Relaxed crystal structures

NiMn3O8 (P4332), relaxed in r2SCAN+U:
{"group": "P4_332", "cell": {"a": 8.008}, "sites": [["Ni", "4b", 0.625, 0.625, 0.625], ["Mn", "12d", 0.125, 0.3717, 0.8783], ["O", "8c", 0.3907, 0.3907, 0.3907], ["O", "24e", 0.1352, 0.8622, 0.1419]]}

Bi2Mn12O25 (I4/m), relaxed in r2SCAN+U:
{"group": "I4/m", "cell": {"a": 9.738, "c": 8.906}, "sites": [["Bi", "4e", 0, 0, 0.2241], ["Mn", "16i", 0.3505, 0.1646, 0.1661], ["Mn", "8h", 0.8522, 0.6721, 0], ["O", "16i", 0.1502, 0.1953, 0.1809], ["O", "8h", 0.6592, 0.7056, 0], ["O", "16i", 0.5417, 0.1634, 0.1695], ["O", "8h", 0.0435, 0.6661, 0], ["O", "2a", 0, 0, 0]]}

Sr8Mn8O21 (P2/m), relaxed in r2SCAN+U:
{"group": "P2/m", "cell": {"a": 5.485, "b": 7.621, "c": 10.841, "beta": 90.02}, "sites": [["Sr", "4o", 0.2805, 0.2499, 0.3645], ["Sr", "4o", 0.7711, 0.2409, 0.1281], ["Mn", "2m", 0.2631, 0, 0.1219], ["Mn", "2m", 0.7571, 0, 0.377], ["Mn", "2n", 0.2486, 0.5, 0.1265], ["Mn", "2n", 0.7569, 0.5, 0.3773], ["O", "4o", 0.2648, 0.25, 0.1166], ["O", "4o", 0.7892, 0.2465, 0.3954], ["O", "2m", 0.0244, 0, 0.2591], ["O", "2m", 0.5092, 0, 0.2419], ["O", "2n", 0.0265, 0.5, 0.2756], ["O", "2n", 0.527, 0.5, 0.2276], ["O", "1a", 0, 0, 0], ["O", "1b", 0, 0.5, 0], ["O", "1g", 0.5, 0, 0.5], ["O", "1h", 0.5, 0.5, 0.5], ["O", "1d", 0.5, 0, 0]]}

Sr8Mn8O21 (P2/m), relaxed in r2SCANh:
{"group": "P2/m", "cell": {"a": 5.46, "b": 7.582, "c": 10.798, "beta": 89.97}, "sites": [["Sr", "4o", 0.2787, 0.25, 0.3645], ["Sr", "4o", 0.7703, 0.2413, 0.1284], ["Mn", "2m", 0.2627, 0, 0.1217], ["Mn", "2m", 0.7556, 0, 0.3769], ["Mn", "2n", 0.2476, 0.5, 0.1263], ["Mn", "2n", 0.7554, 0.5, 0.3771], ["O", "4o", 0.264, 0.2499, 0.1166], ["O", "4o", 0.7875, 0.2467, 0.3949], ["O", "2m", 0.0224, 0, 0.2585], ["O", "2m", 0.5074, 0, 0.2415], ["O", "2n", 0.0229, 0.5, 0.2747], ["O", "2n", 0.5237, 0.5, 0.2282], ["O", "1a", 0, 0, 0], ["O", "1b", 0, 0.5, 0], ["O", "1g", 0.5, 0, 0.5], ["O", "1h", 0.5, 0.5, 0.5], ["O", "1d", 0.5, 0, 0]]}

Sr2Mn2O5 (Pbam), relaxed in r2SCANh:
{"group": "Pbam", "cell": {"a": 5.496, "b": 10.735, "c": 3.794}, "sites": [["Sr", "4h", 0.2876, 0.3641, 0.5], ["Mn", "4g", 0.2617, 0.1208, 0], ["O", "4h", 0.2873, 0.1043, 0.5], ["O", "4g", 0.0281, 0.2717, 0], ["O", "2a", 0, 0, 0]]}

Ba16Mn16O41 (C2/m), relaxed in r2SCAN+U:
{"group": "C2/m", "cell": {"a": 11.484, "b": 15.554, "c": 11.396, "beta": 89.79}, "sites": [["Ba", "8j", 0.8778, 0.1249, 0.3685], ["Ba", "8j", 0.3782, 0.1245, 0.3701], ["Ba", "8j", 0.1244, 0.1224, 0.1253], ["Ba", "8j", 0.6308, 0.1247, 0.1294], ["Mn", "4i", 0.8752, 0, 0.1217], ["Mn", "4i", 0.3635, 0, 0.1302], ["Mn", "4i", 0.1129, 0, 0.3697], ["Mn", "4i", 0.6152, 0, 0.367], ["Mn", "8j", 0.8622, 0.2515, 0.1318], ["Mn", "8j", 0.1131, 0.2494, 0.3691], ["O", "8j", 0.878, 0.1268, 0.1169], ["O", "8j", 0.3843, 0.1247, 0.1099], ["O", "8j", 0.1337, 0.1246, 0.3914], ["O", "8j", 0.6351, 0.1237, 0.3889], ["O", "4i", 0.7465, 0, 0.2545], ["O", "4i", 0.2401, 0, 0.2621], ["O", "4i", 0.9902, 0, 0.2448], ["O", "4i", 0.4915, 0, 0.239], ["O", "8j", 0.7405, 0.2513, 0.2629], ["O", "8j", 0.9903, 0.2508, 0.2388], ["O", "4i", 0.254, 0, 0.9995], ["O", "2c", 0, 0, 0.5], ["O", "2d", 0, 0.5, 0.5], ["O", "4e", 0.25, 0.25, 0], ["O", "4h", 0, 0.2513, 0.5], ["O", "2a", 0, 0, 0]]}

Ba2Mn2O5 (Pbam), relaxed in r2SCAN+U:
{"group": "Pbam", "cell": {"a": 5.757, "b": 11.357, "c": 3.884}, "sites": [["Ba", "4h", 0.2569, 0.3684, 0.5], ["Mn", "4g", 0.2288, 0.128, 0], ["O", "4h", 0.2627, 0.1113, 0.5], ["O", "4g", -0.0193, 0.2642, 0], ["O", "2a", 0, 0, 0]]}

Sr8Mn8O21 (P2/m), relaxed in r2SCAN+U:
{"group": "P2/m", "cell": {"a": 10.965, "b": 3.804, "c": 10.879, "beta": 89.64}, "sites": [["Sr", "2n", 0.8908, 0.5, 0.3674], ["Sr", "2n", 0.3871, 0.5, 0.3619], ["Sr", "2n", 0.1299, 0.5, 0.1197], ["Sr", "2n", 0.6402, 0.5, 0.1338], ["Mn", "2m", 0.8806, 0, 0.1264], ["Mn", "2m", 0.3775, 0, 0.1205], ["Mn", "2m", 0.1281, 0, 0.3759], ["Mn", "2m", 0.6271, 0, 0.3755], ["O", "2n", 0.8776, 0.5, 0.1238], ["O", "2n", 0.3961, 0.5, 0.1011], ["O", "2n", 0.1489, 0.5, 0.4001], ["O", "2n", 0.6467, 0.5, 0.3979], ["O", "2m", 0.7647, 0, 0.2651], ["O", "2m", 0.259, 0, 0.2657], ["O", "2m", 0.0064, 0, 0.2417], ["O", "2m", 0.5097, 0, 0.2327], ["O", "2m", 0.2549, 0, 0.9939], ["O", "1c", 0, 0, 0.5], ["O", "1g", 0.5, 0, 0.5], ["O", "1a", 0, 0, 0]]}

Sr8Mn8O21 (Pmm2), relaxed in r2SCAN+U:
{"group": "Pmm2", "cell": {"a": 5.471, "b": 9.215, "c": 9.574}, "sites": [["Sr", "1a", 0, 0, 0.3333], ["Sr", "1c", 0.5, 0, 0.8658], ["Sr", "1b", 0, 0.5, 0.6751], ["Sr", "1d", 0.5, 0.5, 0.2003], ["Sr", "2g", 0, 0.2698, 0.0161], ["Sr", "2h", 0.5, 0.2161, 0.5177], ["Mn", "2h", 0.5, 0.139, 0.1801], ["Mn", "2g", 0, 0.1469, 0.6891], ["Mn", "2h", 0.5, 0.3652, 0.8569], ["Mn", "2g", 0, 0.3601, 0.3531], ["O", "1c", 0.5, 0, 0.3441], ["O", "2e", 0.2689, 0, 0.111], ["O", "2e", 0.2341, 0, 0.6571], ["O", "2f", 0.2684, 0.5, 0.9379], ["O", "2f", 0.2277, 0.5, 0.4252], ["O", "2h", 0.5, 0.2291, 0.01], ["O", "2g", 0, 0.2182, 0.4993], ["O", "4i", 0.2501, 0.2645, 0.2462], ["O", "4i", 0.2505, 0.275, 0.7541]]}
